Relaxed structures: Fm-3m Cu(100) on P42/mnm SnO2(100)

12 cells of Cu(100) on 5 of SnO2(100), with [02-1] along [012]; the film is strained by +0.4% and −0.8% in the plane and +0.3% along its normal. The learned potential PET-MAD placed the film on the substrate, for up to three pairs of terminations. DFT then relaxed up to 6 Å on each side of the interface, with the rest of the substrate held and the rest of the film rigid, and the same atoms of each slab alone.

The interface (Cu84O80Sn40), relaxed in r2SCAN+rVV10:
204
Lattice="-6.4097 4.7519 0 -3.2048 -9.5039 0 0 0 44.8" pbc="T T F"
O -3.206 -7.779 6.935
O -6.411 -3.027 6.935
O -3.206 -3.027 6.935
O -6.41 1.725 6.935
O -3.206 1.725 6.935
Sn -4.808 -7.183 7.969
Sn -8.013 -2.431 7.969
Sn -4.808 -2.431 7.969
Sn -1.603 -2.431 7.969
Sn -4.808 2.321 7.969
O -6.41 -6.079 8.828
O -3.205 -6.079 8.828
O -6.41 -1.327 8.828
O -3.205 -1.327 8.828
O -6.41 3.425 8.828
O -8.013 -3.779 9.486
O -4.809 -3.779 9.486
O -1.604 -3.779 9.486
O -4.809 0.973 9.486
O -1.604 0.973 9.486
Sn -3.206 -9.499 10.371
Sn -6.411 -4.747 10.371
Sn -3.206 -4.747 10.371
Sn -6.411 0.005 10.371
Sn -3.206 0.005 10.371
O -8.013 -5.681 11.279
O -4.809 -5.681 11.279
O -8.013 -0.93 11.279
O -4.809 -0.93 11.279
O -1.604 -0.93 11.279
O -3.205 -8.053 11.83
O -6.41 -3.301 11.83
O -3.205 -3.301 11.83
O -6.41 1.451 11.83
O -3.205 1.451 11.83
Sn -4.807 -7.128 12.743
Sn -8.012 -2.376 12.743
Sn -4.807 -2.376 12.743
Sn -1.602 -2.376 12.743
Sn -4.807 2.376 12.743
O -6.41 -6.204 13.666
O -3.205 -6.204 13.666
O -6.41 -1.452 13.666
O -3.205 -1.452 13.666
O -6.41 3.3 13.666
O -8.012 -3.828 14.195
O -4.807 -3.828 14.195
O -1.602 -3.828 14.195
O -4.807 0.923 14.195
O -1.602 0.924 14.195
Sn -6.41 -4.752 15.119
Sn -3.205 -4.752 15.119
Sn -6.41 0 15.119
Sn -3.205 0 15.119
Sn 0 0 15.119
O -8.012 -5.676 16.043
O -4.807 -5.676 16.043
O -8.012 -0.924 16.043
O -4.807 -0.923 16.043
O -1.602 -0.923 16.043
O -3.205 -8.052 16.571
O -6.41 -3.299 16.571
O -3.205 -3.3 16.571
O -6.41 1.452 16.571
O -3.205 1.452 16.571
Sn -4.807 -7.128 17.495
Sn -8.012 -2.376 17.495
Sn -4.807 -2.376 17.495
Sn -1.602 -2.376 17.495
Sn -4.807 2.376 17.495
O -6.41 -6.204 18.419
O -3.205 -6.204 18.419
O -6.41 -1.452 18.419
O -3.205 -1.452 18.419
O -6.41 3.3 18.419
O -8.012 -3.828 18.947
O -4.807 -3.828 18.947
O -1.602 -3.828 18.947
O -4.807 0.923 18.947
O -1.602 0.924 18.947
Sn -6.41 -4.752 19.871
Sn -3.205 -4.752 19.871
Sn -6.41 0 19.871
Sn -3.205 0 19.871
Sn 0 0 19.871
O -8.007 -5.695 20.794
O -4.808 -5.7 20.768
O -8.014 -0.914 20.78
O -4.812 -0.906 20.792
O -1.599 -0.937 20.782
O -3.201 1.417 21.342
O -3.179 -8.077 21.351
O -6.397 -3.292 21.365
O -3.232 -3.311 21.357
O -6.424 1.41 21.357
Sn -4.802 -7.159 22.209
Sn -7.996 -2.322 22.232
Sn -4.809 2.329 22.244
Sn -1.62 -2.4 22.254
Sn -4.801 -2.279 22.287
O -6.394 -6.191 23.111
O -3.241 -6.169 23.107
O -3.148 -1.359 23.137
O -6.404 3.31 23.105
O -6.44 -1.38 23.213
O -4.834 -3.747 23.709
O -1.647 -3.775 23.835
O -8.042 -3.665 23.787
O -4.776 0.973 23.786
O -1.567 1.019 23.813
Sn -3.269 -4.768 24.543
Sn -6.46 -4.736 24.488
Sn -6.397 4.699 24.553
Sn -3.172 -0.011 24.745
Sn -6.325 -0.01 24.811
O -7.99 -5.667 25.445
O -4.631 -1.272 25.413
O -1.45 -0.979 25.637
O -4.969 -5.319 25.714
O -2.193 -5.837 25.842
Cu -3.065 -7.071 27.171
Cu -1.597 -2.253 27.195
Cu -5.64 1.592 27.241
Cu -5.543 -6.395 27.295
Cu -4.821 -3.905 27.297
Cu -4.07 -1.555 27.255
Cu -0.836 0.197 27.298
Cu -3.263 0.873 27.304
Cu -8.008 -5.499 27.372
Cu -2.373 -4.572 27.362
Cu -7.156 -3.125 27.365
Cu -6.429 -0.717 27.359
Cu -3.198 -3.063 29.037
Cu -4.782 -7.834 29.072
Cu -3.978 -5.481 29.073
Cu -6.391 -4.715 29.077
Cu -8.827 -3.872 29.051
Cu -5.597 -2.327 29.078
Cu -7.993 -1.506 29.11
Cu -2.426 -0.722 29.056
Cu -4.816 0.062 29.096
Cu -7.208 0.923 29.077
Cu -4.012 2.429 29.059
Cu -6.42 3.246 29.051
Cu -3.193 -7.052 30.881
Cu -5.602 -6.27 30.866
Cu -8.015 -5.465 30.853
Cu -2.399 -4.661 30.865
Cu -4.796 -3.891 30.87
Cu -7.207 -3.107 30.881
Cu -1.6 -2.286 30.882
Cu -4.004 -1.518 30.875
Cu -6.407 -0.713 30.872
Cu -0.805 0.074 30.858
Cu -3.198 0.866 30.869
Cu -5.601 1.665 30.882
Cu -4.803 -7.844 32.667
Cu -4.002 -5.468 32.667
Cu -6.405 -4.677 32.667
Cu -8.809 -3.885 32.667
Cu -3.2 -3.092 32.667
Cu -5.604 -2.3 32.667
Cu -8.008 -1.508 32.667
Cu -2.399 -0.717 32.667
Cu -4.803 0.075 32.667
Cu -7.206 0.868 32.667
Cu -4.002 2.451 32.667
Cu -6.405 3.243 32.667
Cu -3.2 -7.052 34.425
Cu -5.604 -6.26 34.425
Cu -8.007 -5.468 34.425
Cu -2.399 -4.676 34.425
Cu -4.802 -3.884 34.425
Cu -7.206 -3.092 34.425
Cu -1.597 -2.3 34.425
Cu -4.001 -1.508 34.425
Cu -6.405 -0.716 34.425
Cu -0.796 0.076 34.425
Cu -3.2 0.868 34.425
Cu -5.604 1.66 34.425
Cu -4.804 -7.846 36.207
Cu -4.003 -5.47 36.207
Cu -6.407 -4.678 36.207
Cu -8.81 -3.886 36.207
Cu -3.202 -3.095 36.207
Cu -5.606 -2.303 36.207
Cu -8.009 -1.51 36.207
Cu -2.401 -0.718 36.207
Cu -4.804 0.073 36.207
Cu -7.208 0.866 36.207
Cu -4.003 2.45 36.207
Cu -6.407 3.241 36.207
Cu -3.201 -7.055 37.93
Cu -5.605 -6.263 37.93
Cu -8.008 -5.471 37.93
Cu -2.4 -4.679 37.93
Cu -4.803 -3.887 37.93
Cu -7.207 -3.095 37.93
Cu -1.599 -2.303 37.93
Cu -4.002 -1.511 37.93
Cu -6.406 -0.719 37.93
Cu -0.797 0.073 37.93
Cu -3.201 0.865 37.93
Cu -5.605 1.657 37.93

The strained slab of Fm-3m Cu(100) alone (Cu84), relaxed in r2SCAN+rVV10:
84
Lattice="-6.4097 4.7519 0 -3.2048 -9.5039 0 0 0 24" pbc="T T F"
Cu -3.196 -7.039 6.664
Cu -5.6 -6.246 6.664
Cu -8.004 -5.453 6.664
Cu -2.395 -4.663 6.664
Cu -4.799 -3.87 6.664
Cu -7.202 -3.077 6.664
Cu -1.595 -2.286 6.664
Cu -3.998 -1.494 6.664
Cu -6.401 -0.701 6.664
Cu -0.793 0.089 6.664
Cu -3.197 0.882 6.664
Cu -5.6 1.675 6.664
Cu -4.799 -7.83 8.4
Cu -3.998 -5.454 8.4
Cu -6.401 -4.662 8.4
Cu -8.805 -3.87 8.401
Cu -3.197 -3.078 8.4
Cu -5.6 -2.286 8.4
Cu -8.004 -1.494 8.401
Cu -2.396 -0.702 8.401
Cu -4.799 0.09 8.4
Cu -7.203 0.883 8.4
Cu -3.998 2.466 8.4
Cu -6.402 3.258 8.401
Cu -3.196 -7.038 10.2
Cu -5.6 -6.246 10.2
Cu -8.004 -5.454 10.2
Cu -2.395 -4.662 10.2
Cu -4.799 -3.87 10.2
Cu -7.202 -3.077 10.2
Cu -1.594 -2.286 10.2
Cu -3.998 -1.494 10.2
Cu -6.401 -0.701 10.2
Cu -0.793 0.09 10.2
Cu -3.197 0.882 10.2
Cu -5.6 1.675 10.2
Cu -4.799 -7.829 12
Cu -3.998 -5.454 12
Cu -6.401 -4.662 12
Cu -8.805 -3.87 12
Cu -3.196 -3.078 12
Cu -5.6 -2.285 12
Cu -8.004 -1.493 12
Cu -2.395 -0.701 12
Cu -4.799 0.091 12
Cu -7.202 0.882 12
Cu -3.998 2.466 12
Cu -6.401 3.259 12
Cu -3.196 -7.037 13.759
Cu -5.6 -6.245 13.759
Cu -8.003 -5.453 13.759
Cu -2.395 -4.661 13.759
Cu -4.798 -3.869 13.759
Cu -7.202 -3.077 13.759
Cu -1.593 -2.285 13.759
Cu -3.997 -1.493 13.759
Cu -6.401 -0.701 13.759
Cu -0.792 0.091 13.759
Cu -3.196 0.883 13.759
Cu -5.599 1.675 13.759
Cu -4.8 -7.831 15.541
Cu -3.999 -5.455 15.541
Cu -6.403 -4.663 15.541
Cu -8.806 -3.871 15.541
Cu -3.198 -3.079 15.541
Cu -5.602 -2.287 15.541
Cu -8.005 -1.496 15.541
Cu -2.397 -0.704 15.541
Cu -4.8 0.088 15.541
Cu -7.204 0.88 15.541
Cu -3.999 2.465 15.541
Cu -6.403 3.256 15.541
Cu -3.197 -7.04 17.264
Cu -5.601 -6.248 17.264
Cu -8.004 -5.456 17.264
Cu -2.396 -4.664 17.264
Cu -4.799 -3.872 17.264
Cu -7.203 -3.08 17.264
Cu -1.595 -2.288 17.264
Cu -3.998 -1.496 17.264
Cu -6.402 -0.704 17.264
Cu -0.793 0.088 17.264
Cu -3.197 0.88 17.264
Cu -5.601 1.672 17.264
